Relaxed surfaces of PaTa2B3O12 (C2/c)

Miller indices refer to the conventional cell with roughly a = 14.4 Å, b = 9.0 Å, c = 5.3 Å, beta = 97.2°. A slab's termination, or an adsorbate's site, needn't be the most stable one. Unless it was free, the lattice is the bulk crystal's, which may come from another functional.

A (111) slab (18 B, 72 O, 6 Pa and 12 Ta atoms), relaxed in r2SCAN:
108
Lattice="8.501 0 0 -4.2114 9.5924 0 0 0 27.1624" pbc="T T F"
O -0.035 1.562 7.827
O 3.979 4.86 7.754
O -0.033 8.161 7.967
B 7.128 1.517 8.084
O 3.372 1.725 8.179
O 6.342 2.67 8.206
B 2.726 4.864 8.214
B -1.354 8.199 8.267
O 6.334 0.38 8.364
O -0.466 4.897 8.364
O -2.183 7.074 8.449
O 3.67 7.982 8.387
O 1.92 3.775 8.592
O 1.966 6.011 8.58
O -2.224 9.262 8.593
Pa 6.009 4.908 8.733
Ta 1.597 1.692 8.933
Ta 1.767 7.999 8.984
Pa 4.807 1.637 9.715
Ta 4.894 8.087 9.875
Ta 0.674 4.874 9.967
O 0.412 0.515 10.231
O 0.439 2.825 10.229
O 4.682 3.794 10.234
O 4.684 6.081 10.258
O 0.49 6.883 10.273
O 0.517 9.104 10.278
O 2.707 1.658 10.59
O -1.292 4.933 10.635
O 2.917 8.032 10.602
O 6.866 1.711 10.806
O -1.701 8.052 10.894
B -0.166 1.678 10.957
O 2.565 4.858 10.963
B 4.06 4.929 10.973
B -0.228 8.002 10.953
B 3.03 1.664 12.031
O 4.477 1.667 11.995
B 3.189 7.985 12.049
O 4.67 8.052 11.994
O 0.411 4.894 12.055
B -1.09 4.98 12.082
O 0.115 1.694 12.395
O 4.268 4.866 12.444
O -0.074 8.052 12.395
O 2.59 6.825 12.71
O 2.596 9.144 12.694
O 2.444 0.542 12.781
O 2.464 2.804 12.784
O 6.747 3.893 12.784
O -1.757 6.092 12.781
Pa 6.433 1.73 13.007
Ta 2.22 4.82 13.048
Ta -2.07 8.094 13.019
Ta 1.282 1.672 14.144
Ta 5.493 4.946 14.115
Pa 1.281 8.036 14.156
O 0.969 3.674 14.382
O 0.967 5.873 14.379
O 5.25 6.962 14.378
O -3.231 9.224 14.381
O 5.117 0.622 14.469
O 5.124 2.941 14.452
O 3.445 4.9 14.718
O -0.714 1.714 14.768
O -0.902 8.072 14.767
B 4.525 1.781 15.114
B 0.302 4.786 15.081
O -1.199 4.872 15.107
B 4.684 8.102 15.131
O 3.043 1.714 15.169
O 3.237 8.099 15.168
B -0.56 1.764 16.209
B 3.654 4.837 16.189
O 5.148 4.908 16.199
B -0.621 8.088 16.205
O 0.914 1.714 16.268
O 0.847 8.055 16.356
O 0.505 4.833 16.528
O 4.797 1.734 16.561
O -3.495 8.108 16.573
O 7.196 0.662 16.885
O 7.224 2.883 16.889
O 3.03 3.685 16.904
O 3.032 5.972 16.928
O -1.226 6.941 16.933
O -1.2 9.251 16.932
Ta -1.462 4.892 17.195
Ta 2.819 1.679 17.287
Pa 2.906 8.129 17.448
Ta 5.946 1.767 18.178
Ta -2.384 8.074 18.23
Pa 1.705 4.858 18.43
O 1.437 0.504 18.569
O 5.747 3.755 18.582
O 5.793 5.991 18.57
O 1.395 2.692 18.713
O 4.044 1.784 18.775
O -0.321 4.869 18.798
O 1.379 9.386 18.798
B 0.567 1.567 18.895
B 4.987 4.902 18.948
O 1.372 7.096 18.957
O 4.342 8.041 18.984
B 0.585 8.249 19.079
O 7.746 1.605 19.195
O -0.752 8.204 19.335
O 3.735 4.906 19.409

A (310) slab (18 B, 72 O, 6 Pa and 12 Ta atoms), relaxed in r2SCAN:
108
Lattice="5.2916 0 0 0.8959 15.3717 0 0 0 27.2652" pbc="T T F"
O 4.267 3.036 7.687
O 1.443 12.778 7.924
O 2.904 7.904 8.005
O 2.094 0.627 8.219
B 3.291 3.813 8.159
B 5.659 13.576 8.19
B 1.835 8.668 8.309
O 0.564 5.726 8.427
O 4.327 10.641 8.409
O 4.325 13.164 8.446
O 5.755 14.957 8.392
O 1.993 3.395 8.484
O 3.328 5.152 8.559
O 0.488 8.288 8.551
O 1.814 10.075 8.559
Pa 0.478 1.758 8.73
Ta 4.348 6.851 9.022
Ta 2.819 11.811 8.992
Ta 1.551 4.965 9.911
Ta 5.337 10.01 9.883
Pa 3.94 15.04 9.913
O 4.083 1.619 10.208
O 5.461 3.454 10.262
O 2.676 6.645 10.301
O 4.058 8.466 10.289
O 1.155 11.661 10.336
O 2.485 13.437 10.31
O 3.757 11.257 10.634
O 1.367 0.925 10.659
O 5.264 6.092 10.654
O 1.647 8.841 10.825
O 3.07 3.729 10.95
B 4.276 2.891 10.965
B 2.812 7.962 10.958
B 1.335 12.949 11.097
O 5.478 13.86 11.065
O 1.353 4.966 12.017
O 5.107 10.256 12
B 1.605 0.776 12.109
B 5.446 5.824 12.093
B 3.985 11.183 12.095
O 3.695 15.27 12.172
O 4.402 2.65 12.438
O 3.056 7.828 12.378
O 1.521 12.919 12.567
O 4.272 5.242 12.738
O 0.405 0.272 12.814
O 1.748 2.086 12.777
O 0.416 7.075 12.793
O 2.855 10.68 12.849
O 4.183 12.43 12.849
Ta 2.766 3.858 13.02
Pa 1.325 9.108 13.053
Ta 5.181 14.171 13.158
Ta 5.402 1.913 14.107
Pa 3.967 6.975 14.212
Ta 2.526 12.226 14.246
O 1.109 3.654 14.416
O 2.436 5.404 14.416
O 3.991 0.441 14.451
O 4.876 9.009 14.472
O 1.019 10.842 14.527
O 3.543 13.997 14.488
O 3.771 3.165 14.698
O 0.89 13.434 14.827
O 2.236 8.255 14.887
O 1.597 0.814 15.093
B 1.307 4.901 15.17
B 5.137 10.26 15.172
O 3.938 11.118 15.249
B 3.687 15.308 15.156
O 5.476 5.828 15.265
O 5.105 2.224 16.2
B 3.957 3.134 16.168
B 2.48 8.122 16.307
O 2.222 12.355 16.315
B 1.016 13.193 16.3
O 3.645 7.243 16.44
O 1.534 4.827 16.631
O 5.319 9.992 16.611
O 3.924 15.159 16.607
O 4.136 4.423 16.929
O 2.806 2.647 16.956
O 1.234 7.618 16.976
O 2.615 9.439 16.964
O 5.122 12.629 17.004
O 1.209 14.465 17.057
Pa 1.352 1.044 17.353
Ta 5.246 6.074 17.382
Ta 3.74 11.119 17.355
Ta 0.943 9.233 18.243
Ta 2.473 4.273 18.273
Pa 4.814 14.326 18.535
O 3.478 6.009 18.707
O 4.804 7.796 18.715
O 1.963 10.932 18.706
O 0.967 2.92 18.819
O 4.728 10.358 18.838
O 3.299 12.689 18.781
O 4.828 1.127 18.874
O 0.965 5.443 18.856
O 2.301 0.086 19.046
B 3.457 7.416 18.956
B 4.924 2.508 19.075
B 2.001 12.271 19.106
O 3.849 3.306 19.341
O 2.388 8.18 19.26
O 1.025 13.048 19.578

A (101) slab (30 B, 120 O, 10 Pa and 20 Ta atoms), relaxed in r2SCAN:
180
Lattice="9.0781 0 0 0 15.9254 0 0 0 27.3558" pbc="T T F"
O 2.342 2.279 7.826
O 1.917 5.221 7.764
O 2.197 10.242 7.826
O 2.622 13.183 7.764
O 2.629 7.717 7.98
O 1.91 15.68 7.98
O 4.946 5.387 8.442
O 8.671 13.35 8.442
O 8.837 7.794 8.542
O 4.781 15.757 8.542
O 8.848 2.623 8.553
O 4.769 10.586 8.553
Pa 3.265 3.926 8.682
Pa 1.274 11.889 8.682
Ta 1.332 6.656 8.941
Ta 3.207 14.619 8.941
Ta 1.195 1.254 9.019
Ta 3.344 9.217 9.019
O 4.93 2.193 9.093
O 8.688 10.156 9.093
B 5.384 0.87 9.167
B 8.414 3.729 9.189
B 5.398 6.363 9.228
B 8.233 8.833 9.167
B 5.203 11.692 9.189
B 8.219 14.326 9.228
O 8.891 5.031 9.31
O 4.726 12.994 9.31
O 4.865 7.656 9.403
O 8.752 15.619 9.403
O 6.447 0.784 10.104
O 7.338 3.692 10.108
O 2.579 5.604 10.137
O 7.17 8.747 10.104
O 6.279 11.655 10.108
O 1.96 13.566 10.137
O 2.531 0.205 10.189
O 1.889 2.82 10.173
O 6.407 6.24 10.218
O 2.008 8.168 10.189
O 2.651 10.782 10.173
O 7.21 14.202 10.218
O 0.249 1.472 10.942
O 4.179 4.196 10.897
O 0.351 6.759 10.92
O 4.29 9.435 10.942
O 0.36 12.159 10.897
O 4.188 14.721 10.92
Pa 5.714 2.711 11.231
Pa 7.903 10.674 11.231
B 1.032 2.681 11.338
B 3.377 5.342 11.323
Ta 8.01 5.39 11.279
Ta 5.647 7.94 11.347
B 3.507 10.644 11.338
B 1.162 13.305 11.323
Ta 5.607 13.352 11.279
Ta 7.97 15.903 11.347
B 1.191 7.897 11.353
B 3.348 15.859 11.353
O 4.173 1.126 11.636
O 0.366 9.089 11.636
O 0.276 3.919 11.719
O 4.263 11.882 11.719
O 4.232 6.508 11.769
O 0.307 14.471 11.769
O 7.22 1.586 12.444
O 7.125 6.943 12.395
O 6.397 9.549 12.444
O 6.492 14.906 12.395
O 6.577 4.414 12.469
O 7.041 12.377 12.469
O 1.79 2.555 12.566
O 2.62 5.138 12.584
O 1.993 7.662 12.553
O 2.749 10.517 12.566
O 1.919 13.1 12.584
O 2.546 15.625 12.553
O 8.736 5.606 13.247
O 4.882 13.569 13.247
O 8.771 0.257 13.288
O 4.955 3.032 13.328
O 4.846 8.22 13.288
O 8.662 10.995 13.328
Pa 3.37 1.49 13.678
B 8.029 1.49 13.678
Ta 1.102 4.2 13.658
B 5.75 4.202 13.684
Ta 3.437 6.743 13.698
B 7.867 6.741 13.672
Pa 1.169 9.453 13.678
B 5.589 9.453 13.678
Ta 3.437 12.163 13.658
B 7.867 12.165 13.684
Ta 1.102 14.706 13.698
B 5.75 14.704 13.672
O 8.662 7.911 14.028
O 4.955 15.874 14.028
O 8.771 2.724 14.068
O 4.882 5.337 14.109
O 4.846 10.686 14.068
O 8.736 13.299 14.109
O 1.79 0.426 14.789
O 2.546 3.281 14.803
O 1.919 5.805 14.772
O 2.749 8.388 14.789
O 1.993 11.244 14.803
O 2.62 13.768 14.772
O 7.22 1.394 14.912
O 7.041 6.529 14.887
O 6.397 9.357 14.912
O 6.577 14.491 14.887
O 6.492 4 14.961
O 7.125 11.963 14.961
O 0.307 4.435 15.586
O 4.263 7.024 15.637
O 4.232 12.398 15.586
O 0.276 14.987 15.637
O 4.173 1.854 15.72
O 0.366 9.817 15.72
B 1.032 0.299 16.018
B 3.348 3.047 16.003
Ta 7.97 3.003 16.009
B 1.162 5.601 16.033
B 3.507 8.262 16.018
B 1.191 11.009 16.003
Ta 5.647 10.966 16.009
B 3.377 13.563 16.033
Pa 5.714 0.269 16.124
Ta 5.607 5.554 16.076
Pa 7.903 8.232 16.124
Ta 8.01 13.516 16.076
O 0.249 1.509 16.413
O 4.188 4.184 16.436
O 4.29 9.471 16.413
O 0.351 12.147 16.436
O 0.36 6.747 16.459
O 4.179 14.71 16.459
O 7.21 4.703 17.138
O 6.407 12.666 17.138
O 1.889 0.161 17.183
O 2.531 2.775 17.166
O 1.96 5.339 17.219
O 6.279 7.251 17.248
O 2.651 8.123 17.183
O 2.008 10.738 17.166
O 2.579 13.302 17.219
O 7.338 15.214 17.248
O 6.447 2.196 17.252
O 7.17 10.159 17.252
O 8.752 3.287 17.953
O 4.726 5.912 18.046
O 4.865 11.25 17.953
O 8.891 13.875 18.046
B 8.219 4.58 18.128
B 5.398 12.543 18.128
B 5.384 2.11 18.189
B 5.203 7.214 18.167
B 8.233 10.073 18.189
B 8.414 15.177 18.167
O 4.93 0.787 18.263
Ta 1.195 1.726 18.336
O 8.688 8.75 18.263
Ta 3.344 9.689 18.336
Ta 3.207 4.287 18.415
Ta 1.332 12.249 18.415
Pa 1.274 7.017 18.674
Pa 3.265 14.98 18.674
O 8.848 0.358 18.803
O 4.781 3.149 18.813
O 4.769 8.32 18.803
O 8.837 11.112 18.813
O 8.671 5.556 18.914
O 4.946 13.518 18.914
O 1.91 3.226 19.376
O 2.629 11.189 19.376
O 2.342 0.701 19.529
O 2.197 8.664 19.529
O 2.622 5.722 19.592
O 1.917 13.685 19.592

A (421) slab (30 B, 120 O, 10 Pa and 20 Ta atoms), relaxed in r2SCAN:
180
Lattice="10.4761 0 0 -2.3174 13.7494 0 0 0 27.5664" pbc="T T F"
O 0.672 9.746 7.704
O 9.194 7.589 7.845
O 6.772 3.061 8.026
O 8.531 5.04 8.029
O 1.964 12.366 7.957
O 5.94 0.594 8.084
O 1.151 5.853 8.401
O 6.116 6.351 8.521
O 8.595 11.046 8.557
O 9.035 1.521 8.699
O 3.387 1.88 8.713
Pa 0.579 7.975 8.746
O 4.206 10.89 8.651
Pa 0.279 11.496 8.86
Ta 8.004 6.613 8.988
Ta 5.39 2.11 9.057
Ta 8.347 3.389 9.069
B 5.102 5.699 9.144
Ta 3.474 12.657 9.127
O 4.859 4.325 9.213
B 1.01 4.796 9.201
O 2.943 8.887 9.241
B 4.08 9.694 9.271
B 7.74 10.363 9.323
B 8.979 0.358 9.372
B 2.383 1.294 9.394
O -0.046 3.921 9.401
O -0.215 13.672 9.441
O 7.552 8.999 9.467
O 5.594 13.193 9.467
O 4.199 6.386 9.982
O 1.944 4.446 10.2
O -0.821 6.921 10.197
O 5.009 9.193 10.21
O 0.056 9.695 10.209
O 5.124 0.434 10.298
O 1.484 1.84 10.339
O 7.002 2.397 10.275
O 7.819 5.004 10.275
O 2.064 11.71 10.302
O 7.634 13.623 10.293
O 6.955 10.962 10.361
O 7.17 7.117 10.942
O 1.299 7.325 10.92
O 4.44 2.401 11.018
O 9.121 2.78 11.019
O -0.641 11.726 11.067
O 4.137 12.045 11.101
Pa 3.863 4.448 11.309
Pa 3.336 8.009 11.333
B 4.452 1 11.449
B 7.864 2.145 11.424
Ta 0.537 3.332 11.409
B 7.289 5.727 11.418
B 0.023 6.759 11.373
Ta 6.742 9.076 11.395
B -0.507 10.282 11.425
Ta 6.105 12.465 11.423
Ta -1.114 13.664 11.434
B 2.806 11.488 11.526
O 7.973 0.704 11.738
O 5.947 5.173 11.74
O 3.137 0.418 11.84
O 0.129 5.329 11.825
O 8.686 9.597 11.833
O 2.849 10.074 11.912
O 0.494 1.544 12.513
O 5.221 8.166 12.531
O 5.957 10.646 12.514
O 7.854 12.672 12.514
O 7.28 2.772 12.587
O 2.271 3.441 12.564
O 8.104 5.546 12.621
O 3.186 6.152 12.604
O -0.477 7.353 12.643
O 5.142 0.784 12.7
O 0.265 9.99 12.67
O 2.157 11.995 12.758
O -0.172 3.546 13.35
O 4.373 3.804 13.411
O 7.253 8.48 13.369
O 5.291 12.557 13.353
O -0.577 13.041 13.37
O 2.471 8.164 13.471
Ta -0.633 5.553 13.747
Ta -1.239 8.945 13.739
B -1.844 12.358 13.746
Pa 7.053 0.888 13.795
B -0.034 2.128 13.783
B 3.091 3.222 13.783
Pa 6.48 4.462 13.771
B 2.584 6.741 13.82
B 5.922 7.945 13.809
Ta 1.979 10.154 13.827
B 5.293 11.154 13.758
Ta 1.372 13.546 13.819
O -1.731 10.935 14.096
O 9.161 1.545 14.155
O 3.229 1.804 14.216
O 1.317 6.058 14.196
O 5.925 6.542 14.214
O 3.963 10.619 14.197
O 9.059 7.104 14.808
O 8.392 4.565 14.866
O 0.475 9.109 14.896
O 1.217 11.746 14.923
O 3.112 13.553 14.945
O 0.786 1.909 15.002
O 6.253 2.577 14.979
O 5.995 10.933 15.035
O 8.03 12.947 14.963
O 2.563 3.805 15.053
O 3.362 6.427 15.053
O 5.259 8.453 15.052
O 2.928 0.021 15.741
O -0.08 4.931 15.726
O 8.367 9.025 15.655
O 2.53 9.502 15.733
O 7.586 0.176 15.826
O 5.56 4.646 15.828
B 8.41 7.611 16.04
B 5.67 3.204 16.142
B 9.081 4.35 16.117
Ta 1.853 5.435 16.132
Ta 5.111 6.634 16.144
B 1.247 8.817 16.141
B 3.927 13.372 16.148
Ta 2.52 2.017 16.157
Ta 4.474 10.023 16.172
Pa 7.88 11.09 16.234
B 0.717 12.34 16.193
Pa 9.67 0.902 16.258
O 4.412 2.569 16.548
O 9.093 2.948 16.548
O 7.079 7.054 16.465
O 1.381 7.373 16.499
O -0.56 11.774 16.647
O 4.046 11.982 16.625
O 1.573 3.51 17.227
O 4.261 8.137 17.205
O 5.715 0.345 17.292
O 6.531 2.953 17.291
O 8.409 4.916 17.268
O 3.582 5.476 17.273
O 9.152 7.389 17.264
O 1.113 0.903 17.367
O 0.684 9.404 17.357
O 6.207 9.906 17.356
O 1.561 12.178 17.369
O 7.017 12.713 17.584
O 0.954 5.427 18.125
O 5.622 5.905 18.1
O 3.664 10.1 18.099
O 3.103 1.428 18.166
B 0.674 4.055 18.172
B 4.554 4.991 18.194
B 3.476 8.736 18.243
B 7.136 9.404 18.295
O 8.273 10.212 18.325
B 2.047 0.554 18.365
O 8.674 1.024 18.353
Ta 7.742 6.442 18.439
B 6.114 13.4 18.422
Ta 5.186 1.961 18.498
Ta 8.144 3.24 18.51
Ta 3.212 12.486 18.578
Pa 0.461 7.603 18.707
Pa 0.16 11.124 18.82
O -0.33 3.469 18.853
O 4.499 3.829 18.868
O 7.01 8.209 18.916
O 2.62 8.053 19.009
O 5.1 12.748 19.045
O -0.412 13.246 19.165
O 5.003 0.31 19.537
O 6.761 2.288 19.54
O 7.593 4.755 19.482
O 9.252 6.733 19.609
O 2.021 11.51 19.722
O 0.068 9.353 19.862
